Relaxed structures from a DFT study of the ligand transfer F* + BCl3 → Cl* + BFCl2, which hands Cl to a top Al atom (originally bonded to 6 F; already with 2 Cl in place of as many F) on α-AlF3(01-12) at its sixfold site

They can include metastable forms and reference structures, such as a clean host or a free molecule. Learned potentials proposed many of the starting structures, and made any amorphous part.

A slab (Al48Cl3F141), relaxed in r2SCAN+rVV10 with the first 56 atoms held:
192
Lattice="13.872 0 0 0.5614 13.8607 0 0 0 30" pbc="T T F"
F 6.68 0.451 6
F 13.616 0.451 6.001
F 3.353 3.916 6
F 10.285 3.914 6.001
F 6.958 7.379 6.001
F 13.898 7.383 6
F 3.633 10.847 6
F 10.57 10.849 6
F 1.965 0.369 7.363
F 8.901 0.369 7.363
F 3.991 1.794 7.396
F 10.927 1.794 7.397
F 5.574 3.834 7.363
F 12.509 3.834 7.362
F 0.663 5.26 7.395
F 7.6 5.259 7.396
F 2.246 7.3 7.363
F 9.181 7.299 7.362
F 4.272 8.725 7.396
F 11.207 8.725 7.395
F 5.854 10.765 7.363
F 12.791 10.765 7.363
F 0.944 12.19 7.396
F 7.88 12.19 7.396
Al 0.153 0.141 7.579
Al 7.089 0.141 7.579
Al 3.762 3.606 7.579
Al 10.697 3.606 7.58
Al 0.434 7.072 7.579
Al 7.37 7.071 7.579
Al 4.042 10.536 7.579
Al 10.978 10.537 7.579
Al 3.605 0.18 7.966
Al 10.541 0.18 7.967
Al 0.277 3.646 7.966
Al 7.214 3.645 7.967
Al 3.886 7.111 7.966
Al 10.822 7.111 7.965
Al 0.559 10.576 7.966
Al 7.494 10.576 7.966
F 6.93 1.913 8.076
F 13.866 1.913 8.076
F 2.002 3.298 8.083
F 8.938 3.297 8.086
F 3.603 5.378 8.076
F 10.539 5.378 8.075
F 5.611 6.763 8.085
F 12.546 6.763 8.082
F 7.211 8.843 8.075
F 14.147 8.843 8.077
F 2.283 10.227 8.084
F 9.219 10.228 8.083
F 3.883 12.308 8.076
F 10.819 12.308 8.077
F 5.891 13.693 8.084
F 12.827 13.693 8.084
F 4.145 3.335 9.417
F 11.076 3.328 9.426
F 0.811 6.804 9.416
F 7.749 6.8 9.418
F 4.416 10.269 9.417
F 11.348 10.284 9.439
F 1.081 13.746 9.442
F 8.041 13.732 9.421
F 3.285 0.601 9.616
F 10.261 0.577 9.643
F 6.903 4.071 9.612
F 13.833 4.062 9.611
F 3.572 7.536 9.613
F 10.512 7.544 9.614
F 7.183 11.011 9.606
F 14.112 11.002 9.613
F 2.136 4.064 10.849
F 5.46 0.598 10.853
F 12.392 0.593 10.949
F 0.664 2.01 10.919
F 7.609 2.01 10.872
F 9.073 4.051 10.879
F 4.278 5.481 10.874
F 11.215 5.479 10.856
F 5.738 7.528 10.874
F 12.671 7.535 10.877
F 0.953 8.945 10.863
F 7.883 8.945 10.856
F 2.408 10.995 10.874
F 9.348 10.993 10.906
F 4.553 12.412 10.875
F 11.502 12.414 10.948
Al 7.211 0.275 11.135
Al 3.884 3.741 11.132
Al 10.826 3.74 11.14
Al 0.554 7.211 11.132
Al 7.491 7.206 11.133
Al 4.156 10.672 11.133
Al 0.275 0.269 11.171
Al 11.099 10.671 11.167
Al 7.354 3.741 11.34
Al 0.423 3.755 11.337
Al 4.024 7.21 11.346
Al 10.962 7.203 11.348
Al 0.695 10.669 11.342
Al 7.62 10.673 11.329
Al 3.753 0.28 11.351
Al 10.689 0.272 11.432
F 3.498 2.042 11.613
F 5.6 3.416 11.598
F 12.543 3.423 11.609
F 7.106 5.505 11.605
F 14.031 5.518 11.59
F 2.27 6.884 11.605
F 9.209 6.883 11.602
F 3.767 8.974 11.609
F 10.71 8.968 11.636
F 5.868 10.346 11.582
F 12.817 10.336 11.611
F 7.38 12.439 11.598
F 14.323 12.427 11.615
F 2.558 13.819 11.634
F 9.491 13.82 11.643
F 10.44 2.04 11.656
F 6.872 0.735 12.866
F 13.821 0.694 12.932
F 3.587 4.202 12.869
F 10.537 4.238 12.867
F 7.198 7.671 12.865
F 14.122 7.678 12.866
F 3.874 11.139 12.872
F 10.818 11.149 12.918
F 0.856 3.539 13.033
F 7.733 3.451 13.047
F 7.946 10.383 13.036
F 4.186 0.007 13.062
F 4.413 6.937 13.06
F 11.343 6.887 13.065
F 1.086 10.379 13.053
F 11.08 0.003 13.216
F 9.034 0.662 14.33
F 11.596 8.996 14.332
F 1.273 12.527 14.329
F 2.205 0.646 14.376
F 4.309 2.147 14.426
F 11.258 2.182 14.398
F 5.743 4.114 14.405
F 12.689 4.153 14.371
F 0.997 5.638 14.382
F 7.875 5.595 14.365
F 9.344 7.531 14.449
F 2.413 7.603 14.42
F 4.571 9.071 14.388
F 12.932 11.067 14.4
F 8.161 12.521 14.362
Al 7.299 0.397 14.509
Al 4.008 3.889 14.519
Al 10.952 3.926 14.518
Al 7.594 7.324 14.516
Al 0.673 7.365 14.515
Al 11.203 10.68 14.547
Al 4.269 10.805 14.524
F 6.011 11.034 14.479
Al 0.498 0.427 14.555
Al 3.928 0.393 14.916
Al 0.595 3.916 14.872
Al 7.502 3.854 14.885
Al 4.177 7.334 14.905
Al 11.13 7.309 14.91
F 9.525 10.208 14.872
Al 7.787 10.744 14.873
Al 0.842 10.804 14.878
F 0.35 2.143 14.978
F 9.301 3.59 14.995
F 5.702 0.06 15.127
Al 10.691 0.589 15.062
F 7.176 2.052 15.101
F 2.391 3.582 15.099
F 3.866 5.539 15.117
F 5.966 6.983 15.076
F 12.931 6.98 15.089
F 0.507 9.005 15.107
F 7.406 8.957 15.12
F 2.644 10.468 15.072
F 4.136 12.457 15.119
F 10.815 5.534 15.191
Cl 12.79 0.087 16.002
Cl 10.798 12.31 15.957
F 3.601 0.806 16.491
F 0.27 4.311 16.453
F 7.243 4.278 16.469
F 3.903 7.765 16.485
F 10.875 7.833 16.466
F 0.594 11.189 16.472
F 7.649 11.186 16.467
Cl 10.024 1.448 16.935

A slab (Al48Cl3F141), relaxed in r2SCAN+rVV10 with the first 56 atoms held:
192
Lattice="13.872 0 0 0.5614 13.8607 0 0 0 30" pbc="T T F"
F 6.68 0.451 6
F 13.616 0.451 6.001
F 3.353 3.916 6
F 10.285 3.914 6.001
F 6.958 7.379 6.001
F 13.898 7.383 6
F 3.633 10.847 6
F 10.57 10.849 6
F 1.965 0.369 7.363
F 8.901 0.369 7.363
F 3.991 1.794 7.396
F 10.927 1.794 7.397
F 5.574 3.834 7.363
F 12.509 3.834 7.362
F 0.663 5.26 7.395
F 7.6 5.259 7.396
F 2.246 7.3 7.363
F 9.181 7.299 7.362
F 4.272 8.725 7.396
F 11.207 8.725 7.395
F 5.854 10.765 7.363
F 12.791 10.765 7.363
F 0.944 12.19 7.396
F 7.88 12.19 7.396
Al 0.153 0.141 7.579
Al 7.089 0.141 7.579
Al 3.762 3.606 7.579
Al 10.697 3.606 7.58
Al 0.434 7.072 7.579
Al 7.37 7.071 7.579
Al 4.042 10.536 7.579
Al 10.978 10.537 7.579
Al 3.605 0.18 7.966
Al 10.541 0.18 7.967
Al 0.277 3.646 7.966
Al 7.214 3.645 7.967
Al 3.886 7.111 7.966
Al 10.822 7.111 7.965
Al 0.559 10.576 7.966
Al 7.494 10.576 7.966
F 6.93 1.913 8.076
F 13.866 1.913 8.076
F 2.002 3.298 8.083
F 8.938 3.297 8.086
F 3.603 5.378 8.076
F 10.539 5.378 8.075
F 5.611 6.763 8.085
F 12.546 6.763 8.082
F 7.211 8.843 8.075
F 14.147 8.843 8.077
F 2.283 10.227 8.084
F 9.219 10.228 8.083
F 3.883 12.308 8.076
F 10.819 12.308 8.077
F 5.891 13.693 8.084
F 12.827 13.693 8.084
F 4.133 3.339 9.419
F 11.066 3.34 9.429
F 0.806 6.797 9.418
F 7.75 6.806 9.414
F 4.421 10.271 9.423
F 11.373 10.274 9.412
F 1.087 13.741 9.444
F 8.023 13.756 9.454
F 3.305 0.594 9.625
F 10.267 0.591 9.631
F 6.896 4.07 9.609
F 13.823 4.057 9.611
F 3.561 7.538 9.612
F 10.504 7.523 9.614
F 7.176 11.012 9.606
F 14.12 10.999 9.615
F 2.115 4.058 10.846
F 7.893 8.954 10.84
F 9.362 11.002 10.839
F 5.465 0.606 10.923
F 12.41 0.601 10.938
F 0.664 2 10.93
F 7.606 2.018 10.913
F 9.061 4.068 10.889
F 4.259 5.483 10.881
F 11.195 5.471 10.902
F 5.727 7.541 10.852
F 12.661 7.516 10.882
F 0.946 8.936 10.861
F 2.414 10.984 10.884
F 4.568 12.415 10.891
F 11.534 12.421 10.928
Al 3.863 3.741 11.135
Al 0.547 7.201 11.131
Al 7.477 7.223 11.125
Al 4.174 10.674 11.14
Al 11.105 10.67 11.118
Al 0.287 0.257 11.178
Al 7.219 0.282 11.207
Al 10.807 3.735 11.151
Al 0.407 3.743 11.336
Al 7.331 3.757 11.335
Al 4.02 7.213 11.345
Al 10.945 7.203 11.35
Al 0.702 10.658 11.346
Al 7.645 10.68 11.328
Al 3.76 0.281 11.376
Al 10.701 0.285 11.392
F 3.48 2.044 11.617
F 10.43 2.039 11.63
F 5.575 3.431 11.593
F 12.529 3.413 11.598
F 7.08 5.53 11.583
F 14.031 5.506 11.602
F 2.265 6.887 11.609
F 9.189 6.896 11.612
F 3.775 8.976 11.617
F 10.704 8.969 11.594
F 5.892 10.342 11.601
F 12.817 10.333 11.603
F 7.393 12.428 11.613
F 14.325 12.415 11.62
F 2.564 13.807 11.638
F 9.523 13.791 11.622
F 7.163 7.738 12.847
F 10.798 11.135 12.841
F 6.922 0.701 12.945
F 10.516 4.146 12.918
F 3.515 4.199 12.869
F 14.106 7.673 12.862
F 3.873 11.15 12.868
F 13.85 0.656 12.955
F 0.817 3.498 13.044
F 7.693 3.518 13.031
F 8.074 10.386 13.029
F 4.136 0.03 13.108
F 4.431 6.935 13.059
F 11.303 6.88 13.072
F 1.062 10.353 13.066
F 11.177 0.134 13.184
F 9.118 0.913 14.033
F 12.625 4.2 14.244
F 11.528 9.045 14.182
F 5.656 4.159 14.325
F 7.787 5.689 14.295
F 2.409 7.582 14.347
F 6.059 11.068 14.338
F 1.277 12.476 14.332
F 8.268 12.554 14.296
F 0.947 5.621 14.418
F 4.607 9.082 14.384
F 4.247 2.166 14.488
Al 3.93 3.899 14.524
Al 0.67 7.351 14.504
Al 7.56 7.41 14.5
F 9.321 7.588 14.459
Al 11.21 10.735 14.465
Al 4.324 10.817 14.504
F 12.943 10.992 14.523
Al 0.456 0.36 14.602
F 2.172 0.597 14.553
Al 10.884 4.095 14.612
Al 7.438 0.452 14.666
Al 0.499 3.875 14.848
Al 7.397 3.95 14.836
Al 7.819 10.847 14.847
Al 4.159 7.348 14.893
Al 11.116 7.421 14.888
Al 0.899 10.758 14.909
Al 10.511 0.305 14.962
Al 3.976 0.386 14.976
F 0.238 2.07 15.011
F 9.185 3.79 14.975
F 2.695 10.453 15.044
F 10.95 12.398 14.979
F 5.761 0.089 15.128
F 7.151 2.168 15.06
F 2.302 3.586 15.112
F 3.823 5.55 15.13
F 12.905 7.045 15.064
F 5.95 7.068 15.118
F 0.557 8.974 15.142
F 7.447 9.049 15.103
F 9.606 10.396 15.064
F 4.203 12.436 15.163
F 10.804 5.678 15.282
Cl 11.261 2.329 15.839
Cl 13.218 13.627 15.968
F 13.96 4.253 16.415
F 7.1 4.413 16.41
F 10.919 8.054 16.415
F 7.528 11.28 16.422
F 3.814 7.791 16.457
F 0.72 11.139 16.515
Cl 8.815 0.208 16.589
F 3.702 0.771 16.569
